Relaxed surfaces of Ce7Pa2Y2Pt2O24 (Immm)

Miller indices refer to the conventional cell with roughly a = 5.5 Å, b = 10.9 Å, c = 16.5 Å. A slab's termination, or an adsorbate's site, needn't be the most stable one. Unless it was free, the lattice is the bulk crystal's, which may come from another functional.

A (123) slab with H2O added as an adsorbate (21 Ce, 2 H, 73 O, 6 Pa, 6 Pt and 6 Y atoms), relaxed in r2SCAN with the first 37 atoms held:
114
Lattice="10.2327 0 0 -2.8521 15.0982 0 0 0 23.5796" pbc="T T F"
O 4.514 0.97 6.622
O 0.693 2.226 6.572
O 7.106 3.264 6.643
O -0.133 5.875 6.609
O -0.872 9.566 6.648
O 5.859 10.82 6.589
O 1.934 12.124 6.625
Pt 5.423 12.822 6.577
O -1.41 13.411 6.613
O 5.082 14.815 6.558
O 3.636 4.658 6.693
O 6.392 7.253 6.653
O 3.054 8.33 6.669
Y -0.007 0.069 7.335
Ce 9.507 3.806 7.324
Pa 6.479 1.251 7.435
Ce 2.823 2.567 7.433
Ce 5.757 5 7.448
Ce 2.149 6.305 7.443
Ce 8.712 7.564 7.394
Ce 8.035 11.306 7.359
Ce 0.608 13.813 7.391
Pa 5.042 8.801 7.45
Y 1.316 10.028 7.492
O 2.152 0.486 8.12
O 8.664 1.719 8.093
Pt 3.203 12.362 8.149
O 6.569 13.051 8.128
O 1.405 4.262 8.156
O 7.931 5.466 8.225
O 0.659 7.928 8.179
O 7.188 9.218 8.234
O 3.563 10.39 8.211
O -0.172 11.672 8.246
O 2.798 14.315 8.21
O 5.054 2.954 8.257
O 4.37 6.743 8.264
O 6.4 1.23 9.703
Pt 9.733 1.909 9.748
O 2.847 2.546 9.723
O 9.395 3.876 9.708
O 2.156 6.329 9.71
O 8.658 7.498 9.744
O 5.057 8.833 9.73
O 7.268 15.034 9.662
O 5.862 5.048 9.782
O 1.333 10.041 9.769
O 7.833 11.404 9.754
O 4.373 12.598 9.799
O 0.571 13.831 9.752
Ce 2.1 0.441 10.487
Y 1.442 4.241 10.492
Ce 0.679 7.984 10.491
Ce 7.209 9.242 10.539
Ce -0.094 11.761 10.498
Pa 6.457 13.028 10.542
Ce 4.952 2.931 10.581
Pa 7.959 5.45 10.562
Ce 4.276 6.718 10.589
Ce 3.516 10.501 10.579
Y 2.752 14.23 10.576
Pt 7.549 1.464 11.327
O 3.625 4.635 11.327
O -0.144 5.874 11.253
O 6.551 7.092 11.328
O 2.871 8.44 11.312
O -0.87 9.655 11.34
O -1.668 13.432 11.309
O 4.204 0.826 11.353
O 0.647 2.15 11.374
O 7.166 3.432 11.408
O 5.756 10.98 11.353
O 2.046 12.148 11.364
O 5.027 14.594 11.375
O 1.992 0.434 12.827
O 0.627 8.087 12.849
O 7.235 9.265 12.837
O -0.178 11.737 12.821
O 4.903 2.893 12.945
O 1.412 4.169 12.869
O 7.842 5.445 12.925
Pt 0.991 6.119 12.904
O 4.314 6.767 12.871
O 3.529 10.547 12.903
O 6.497 13.015 12.856
O 2.789 14.213 12.922
O 8.622 1.658 12.98
Ce 4.233 0.806 13.643
Pa 0.567 2.128 13.639
Y 2.866 8.464 13.586
Pa -0.856 9.67 13.629
Ce 2.043 12.169 13.636
Ce -1.564 13.476 13.632
Y 7.077 3.333 13.726
Ce 3.604 4.626 13.658
Ce 6.4 7.155 13.706
Ce 5.716 10.91 13.685
Ce 4.922 14.67 13.756
O 10.175 0.121 14.442
O 5.064 8.9 14.414
O 1.147 10.133 14.401
O 8.023 11.229 14.425
O 0.559 13.823 14.389
O 6.356 1.151 14.501
O 2.553 2.435 14.452
O 9.373 3.656 14.518
O 5.595 5.035 14.463
Pt 9.031 5.674 14.514
O 8.569 7.68 14.461
O 4.327 12.601 14.47
O 2.134 6.371 14.56
H 1.141 6.134 15.433
O 0.191 5.923 16.002
H 0.29 5.049 16.4

A (123) slab with H2O added as an adsorbate (21 Ce, 2 H, 73 O, 6 Pa, 6 Pt and 6 Y atoms), relaxed in r2SCAN with the first 37 atoms held:
114
Lattice="10.2327 0 0 -2.8521 15.0982 0 0 0 23.5796" pbc="T T F"
O 4.514 0.97 6.622
O 0.693 2.226 6.572
O 7.106 3.264 6.643
O -0.133 5.875 6.609
O -0.872 9.566 6.648
O 5.859 10.82 6.589
O 1.934 12.124 6.625
Pt 5.423 12.822 6.577
O -1.41 13.411 6.613
O 5.082 14.815 6.558
O 3.636 4.658 6.693
O 6.392 7.253 6.653
O 3.054 8.33 6.669
Y -0.007 0.069 7.335
Ce 9.507 3.806 7.324
Pa 6.479 1.251 7.435
Ce 2.823 2.567 7.433
Ce 5.757 5 7.448
Ce 2.149 6.305 7.443
Ce 8.712 7.564 7.394
Ce 8.035 11.306 7.359
Ce 0.608 13.813 7.391
Pa 5.042 8.801 7.45
Y 1.316 10.028 7.492
O 2.152 0.486 8.12
O 8.664 1.719 8.093
Pt 3.203 12.362 8.149
O 6.569 13.051 8.128
O 1.405 4.262 8.156
O 7.931 5.466 8.225
O 0.659 7.928 8.179
O 7.188 9.218 8.234
O 3.563 10.39 8.211
O -0.172 11.672 8.246
O 2.798 14.315 8.21
O 5.054 2.954 8.257
O 4.37 6.743 8.264
O 6.401 1.223 9.697
Pt 9.736 1.914 9.748
O 2.848 2.545 9.719
O 9.4 3.882 9.709
O 2.159 6.332 9.714
O 5.053 8.839 9.726
O 0.569 13.83 9.748
O 7.268 15.037 9.663
O 5.858 5.047 9.785
O 8.66 7.494 9.754
O 1.332 10.04 9.767
O 7.834 11.405 9.751
O 4.373 12.596 9.797
Ce 2.099 0.442 10.486
Y 1.442 4.242 10.495
Ce 0.678 7.987 10.492
Ce 7.206 9.243 10.538
Ce -0.095 11.762 10.498
Pa 6.46 13.028 10.542
Ce 4.958 2.925 10.572
Pa 7.955 5.448 10.572
Ce 4.272 6.72 10.596
Ce 3.518 10.507 10.572
Y 2.749 14.226 10.574
O 4.201 0.821 11.347
Pt 7.552 1.451 11.318
O 3.623 4.626 11.331
O -0.118 5.873 11.267
O 6.526 7.109 11.323
O 2.871 8.448 11.315
O -0.87 9.658 11.341
O -1.667 13.432 11.306
O 0.65 2.161 11.376
O 7.17 3.416 11.392
O 5.761 10.985 11.351
O 2.041 12.15 11.36
O 5.028 14.581 11.374
O 1.986 0.432 12.824
O 7.24 9.267 12.834
O -0.182 11.739 12.823
O 4.917 2.883 12.927
O 1.412 4.177 12.892
O 7.852 5.453 12.859
Pt 0.969 6.125 12.929
O 4.285 6.753 12.892
O 0.616 8.091 12.854
O 3.534 10.562 12.893
O 6.507 13.017 12.863
O 2.788 14.211 12.919
O 8.63 1.645 12.966
Ce 4.235 0.803 13.64
Pa 0.563 2.13 13.641
Ce 3.628 4.581 13.64
Y 2.872 8.513 13.576
Pa -0.863 9.668 13.63
Ce 2.04 12.172 13.636
Ce -1.561 13.479 13.631
Y 7.104 3.335 13.714
Ce 6.407 7.146 13.695
Ce 5.722 10.913 13.687
Ce 4.921 14.67 13.759
O 10.184 0.137 14.448
O 2.589 2.434 14.426
O 5.602 5.011 14.438
O 5.058 8.915 14.397
O 1.167 10.142 14.389
O 8.029 11.221 14.429
O 0.558 13.826 14.387
O 6.365 1.149 14.491
O 9.351 3.643 14.505
Pt 8.995 5.665 14.537
O 8.548 7.679 14.463
O 4.328 12.606 14.47
O 2.117 6.429 14.607
H 1.418 6.27 15.313
O -0.014 5.91 16.079
H 0.026 5.051 16.515

A (123) slab with NH3 added as an adsorbate (21 Ce, 3 H, 1 N, 72 O, 6 Pa, 6 Pt and 6 Y atoms), relaxed in r2SCAN with the first 37 atoms held:
115
Lattice="10.2327 0 0 -2.8521 15.0982 0 0 0 23.5796" pbc="T T F"
O 4.514 0.97 6.622
O 0.693 2.226 6.572
O 7.106 3.264 6.643
O -0.133 5.875 6.609
O -0.872 9.566 6.648
O 5.859 10.82 6.589
O 1.934 12.124 6.625
Pt 5.423 12.822 6.577
O -1.41 13.411 6.613
O 5.082 14.815 6.558
O 3.636 4.658 6.693
O 6.392 7.253 6.653
O 3.054 8.33 6.669
Y -0.007 0.069 7.335
Ce 9.507 3.806 7.324
Pa 6.479 1.251 7.435
Ce 2.823 2.567 7.433
Ce 5.757 5 7.448
Ce 2.149 6.305 7.443
Ce 8.712 7.564 7.394
Ce 8.035 11.306 7.359
Ce 0.608 13.813 7.391
Pa 5.042 8.801 7.45
Y 1.316 10.028 7.492
O 2.152 0.486 8.12
O 8.664 1.719 8.093
Pt 3.203 12.362 8.149
O 6.569 13.051 8.128
O 1.405 4.262 8.156
O 7.931 5.466 8.225
O 0.659 7.928 8.179
O 7.188 9.218 8.234
O 3.563 10.39 8.211
O -0.172 11.672 8.246
O 2.798 14.315 8.21
O 5.054 2.954 8.257
O 4.37 6.743 8.264
O 6.4 1.222 9.697
Pt 9.737 1.913 9.749
O 2.848 2.544 9.72
O 9.403 3.881 9.71
O 2.159 6.331 9.712
O 5.052 8.84 9.725
O 7.268 15.036 9.663
O 5.856 5.047 9.786
O 8.662 7.498 9.753
O 1.333 10.041 9.767
O 7.834 11.406 9.752
O 4.374 12.594 9.798
O 0.57 13.831 9.75
Ce 2.099 0.443 10.487
Y 1.441 4.243 10.494
Ce 0.677 7.986 10.492
Ce 7.207 9.242 10.537
Ce -0.094 11.762 10.498
Pa 6.46 13.028 10.542
Ce 4.957 2.926 10.573
Pa 7.954 5.447 10.574
Ce 4.273 6.72 10.592
Ce 3.517 10.505 10.573
Y 2.75 14.227 10.574
Pt 7.552 1.448 11.318
O 3.623 4.627 11.331
O -0.118 5.876 11.266
O 6.525 7.115 11.319
O 2.869 8.446 11.315
O -0.868 9.661 11.34
O -1.667 13.432 11.309
O 4.202 0.823 11.351
O 0.65 2.159 11.376
O 7.168 3.411 11.387
O 5.761 10.981 11.356
O 2.043 12.149 11.362
O 5.029 14.579 11.375
O 1.988 0.433 12.826
O 7.848 5.452 12.842
O 7.249 9.259 12.838
O -0.178 11.739 12.825
O 4.92 2.889 12.932
O 1.411 4.177 12.888
Pt 0.971 6.125 12.929
O 4.292 6.755 12.887
O 0.611 8.091 12.857
O 3.531 10.557 12.898
O 6.507 13.014 12.865
O 2.789 14.211 12.921
O 8.63 1.646 12.966
Ce 4.237 0.807 13.641
Pa 0.564 2.133 13.642
Ce 3.624 4.589 13.641
Y 2.873 8.498 13.576
Pa -0.86 9.672 13.629
Ce 2.042 12.172 13.637
Ce -1.56 13.482 13.632
Y 7.111 3.346 13.708
Ce 6.411 7.14 13.692
Ce 5.72 10.91 13.687
Ce 4.922 14.671 13.759
O 10.182 0.134 14.45
O 2.59 2.436 14.43
O 5.609 5.025 14.441
O 5.062 8.909 14.4
O 1.158 10.138 14.404
O 8.03 11.221 14.434
O 0.56 13.827 14.391
O 6.366 1.148 14.494
O 9.362 3.642 14.504
O 8.547 7.683 14.509
O 4.327 12.602 14.474
Pt 9.004 5.671 14.561
O 2.124 6.418 14.602
H 1.392 6.252 15.332
N 0.017 5.916 16.105
H 0.02 5.068 16.665
H -0.33 6.657 16.707

A (123) slab with NH3 added as an adsorbate (21 Ce, 3 H, 1 N, 72 O, 6 Pa, 6 Pt and 6 Y atoms), relaxed in r2SCAN with the first 37 atoms held:
115
Lattice="10.2327 0 0 -2.8521 15.0982 0 0 0 23.5796" pbc="T T F"
O 4.514 0.97 6.622
O 0.693 2.226 6.572
O 7.106 3.264 6.643
O -0.133 5.875 6.609
O -0.872 9.566 6.648
O 5.859 10.82 6.589
O 1.934 12.124 6.625
Pt 5.423 12.822 6.577
O -1.41 13.411 6.613
O 5.082 14.815 6.558
O 3.636 4.658 6.693
O 6.392 7.253 6.653
O 3.054 8.33 6.669
Y -0.007 0.069 7.335
Ce 9.507 3.806 7.324
Pa 6.479 1.251 7.435
Ce 2.823 2.567 7.433
Ce 5.757 5 7.448
Ce 2.149 6.305 7.443
Ce 8.712 7.564 7.394
Ce 8.035 11.306 7.359
Ce 0.608 13.813 7.391
Pa 5.042 8.801 7.45
Y 1.316 10.028 7.492
O 2.152 0.486 8.12
O 8.664 1.719 8.093
Pt 3.203 12.362 8.149
O 6.569 13.051 8.128
O 1.405 4.262 8.156
O 7.931 5.466 8.225
O 0.659 7.928 8.179
O 7.188 9.218 8.234
O 3.563 10.39 8.211
O -0.172 11.672 8.246
O 2.798 14.315 8.21
O 5.054 2.954 8.257
O 4.37 6.743 8.264
O 6.396 1.228 9.701
Pt 9.734 1.909 9.749
O 2.844 2.546 9.724
O 9.399 3.877 9.711
O 2.151 6.329 9.71
O 8.667 7.502 9.739
O 5.058 8.835 9.727
O 7.267 15.033 9.662
O 5.86 5.048 9.782
O 1.333 10.041 9.769
O 7.834 11.404 9.753
O 4.373 12.594 9.799
O 0.571 13.83 9.752
Ce 2.098 0.442 10.488
Y 1.439 4.244 10.498
Ce 0.679 7.98 10.495
Ce 7.214 9.24 10.535
Ce -0.092 11.761 10.495
Pa 6.457 13.027 10.541
Ce 4.947 2.934 10.584
Pa 7.964 5.45 10.566
Ce 4.282 6.716 10.577
Ce 3.515 10.499 10.578
Y 2.75 14.231 10.575
Pt 7.546 1.459 11.324
O 3.62 4.641 11.324
O -0.153 5.881 11.274
O 6.565 7.102 11.312
O 2.869 8.438 11.307
O -0.865 9.655 11.341
O -1.669 13.43 11.309
O 4.201 0.826 11.355
O 0.648 2.147 11.374
O 7.158 3.424 11.404
O 5.758 10.976 11.355
O 2.046 12.148 11.364
O 5.027 14.589 11.373
O 1.99 0.43 12.827
O 4.349 6.782 12.839
O 7.249 9.259 12.84
O -0.174 11.735 12.82
O 1.4 4.165 12.873
O 7.853 5.445 12.896
Pt 0.994 6.118 12.926
O 0.63 8.089 12.866
O 3.526 10.545 12.905
O 6.497 13.011 12.857
O 2.788 14.212 12.923
O 8.619 1.655 12.976
O 4.892 2.896 12.954
Ce 4.23 0.811 13.643
Pa 0.564 2.127 13.642
Y 2.884 8.443 13.576
Pa -0.852 9.677 13.627
Ce 2.043 12.17 13.636
Ce -1.564 13.477 13.631
Y 7.073 3.336 13.717
Ce 3.594 4.657 13.665
Ce 6.409 7.153 13.692
Ce 5.714 10.91 13.683
Ce 4.92 14.67 13.753
O 10.171 0.115 14.445
O 5.07 8.9 14.416
O 1.128 10.141 14.43
O 8.027 11.23 14.431
O 0.559 13.821 14.391
O 6.354 1.15 14.501
O 2.526 2.421 14.47
O 9.34 3.645 14.53
O 5.607 5.06 14.461
Pt 8.996 5.664 14.546
O 2.23 6.362 14.51
O 8.561 7.682 14.519
O 4.325 12.599 14.474
H 0.932 6.091 15.755
N -0.008 5.886 16.155
H 0.034 5.031 16.7
H -0.3 6.652 16.752

A (123) slab (21 Ce, 72 O, 6 Pa, 6 Pt and 6 Y atoms), relaxed in r2SCAN with the first 37 atoms held:
111
Lattice="10.2327 0 0 -2.8521 15.0982 0 0 0 23.5796" pbc="T T F"
O 4.514 0.97 6.622
O 0.693 2.226 6.572
O 7.106 3.264 6.643
O -0.133 5.875 6.609
O -0.872 9.566 6.648
O 5.859 10.82 6.589
O 1.934 12.124 6.625
Pt 5.423 12.822 6.577
O -1.41 13.411 6.613
O 5.082 14.815 6.558
O 3.636 4.658 6.693
O 6.392 7.253 6.653
O 3.054 8.33 6.669
Y -0.007 0.069 7.335
Ce 9.507 3.806 7.324
Pa 6.479 1.251 7.435
Ce 2.823 2.567 7.433
Ce 5.757 5 7.448
Ce 2.149 6.305 7.443
Ce 8.712 7.564 7.394
Ce 8.035 11.306 7.359
Ce 0.608 13.813 7.391
Pa 5.042 8.801 7.45
Y 1.316 10.028 7.492
O 2.152 0.486 8.12
O 8.664 1.719 8.093
Pt 3.203 12.362 8.149
O 6.569 13.051 8.128
O 1.405 4.262 8.156
O 7.931 5.466 8.225
O 0.659 7.928 8.179
O 7.188 9.218 8.234
O 3.563 10.39 8.211
O -0.172 11.672 8.246
O 2.798 14.315 8.21
O 5.054 2.954 8.257
O 4.37 6.743 8.264
O 6.4 1.234 9.704
Pt 9.733 1.906 9.748
O 2.845 2.548 9.726
O 9.4 3.876 9.704
O 2.146 6.326 9.716
O 8.667 7.5 9.727
O 5.062 8.828 9.733
O 7.266 15.033 9.662
O 5.865 5.047 9.773
O 1.331 10.039 9.77
O 7.835 11.401 9.753
O 4.373 12.597 9.8
O 0.571 13.831 9.751
Ce 2.099 0.441 10.489
Y 1.441 4.24 10.502
Pa 7.97 5.449 10.537
Ce 0.678 7.977 10.497
Ce 7.213 9.238 10.54
Ce -0.093 11.761 10.495
Pa 6.457 13.027 10.542
Ce 4.947 2.935 10.592
Ce 4.286 6.714 10.583
Ce 3.514 10.498 10.581
Y 2.752 14.233 10.577
Pt 7.546 1.471 11.33
O 3.623 4.645 11.326
O -0.181 5.877 11.279
O 6.591 7.077 11.324
O 2.863 8.436 11.308
O -0.868 9.649 11.343
O -1.67 13.429 11.306
O 4.202 0.827 11.353
O 0.646 2.142 11.375
O 7.161 3.443 11.418
O 5.759 10.975 11.352
O 2.046 12.148 11.362
O 5.026 14.6 11.374
O 1.99 0.425 12.822
O 4.365 6.8 12.834
O 7.243 9.26 12.845
O -0.177 11.734 12.815
O 1.397 4.159 12.867
Pt 0.989 6.112 12.929
O 0.629 8.085 12.866
O 3.531 10.549 12.9
O 6.496 13.012 12.854
O 2.788 14.213 12.922
O 8.615 1.657 12.986
O 4.892 2.889 12.959
O 7.856 5.427 12.953
Ce 4.225 0.81 13.647
Pa 0.569 2.126 13.645
Y 2.878 8.447 13.586
Pa -0.848 9.675 13.629
Ce 2.043 12.171 13.635
Ce -1.563 13.475 13.632
Y 7.055 3.31 13.745
Ce 3.586 4.664 13.687
Ce 6.392 7.169 13.721
Ce 5.714 10.914 13.685
Ce 4.921 14.67 13.755
O 10.173 0.115 14.438
O 5.065 8.91 14.427
O 1.137 10.143 14.411
O 8.034 11.227 14.426
O 0.557 13.818 14.387
O 6.352 1.148 14.506
O 2.53 2.408 14.459
O 9.341 3.661 14.521
O 5.606 5.063 14.466
Pt 9.001 5.655 14.503
O 2.261 6.351 14.452
O 8.569 7.658 14.496
O 4.327 12.6 14.469
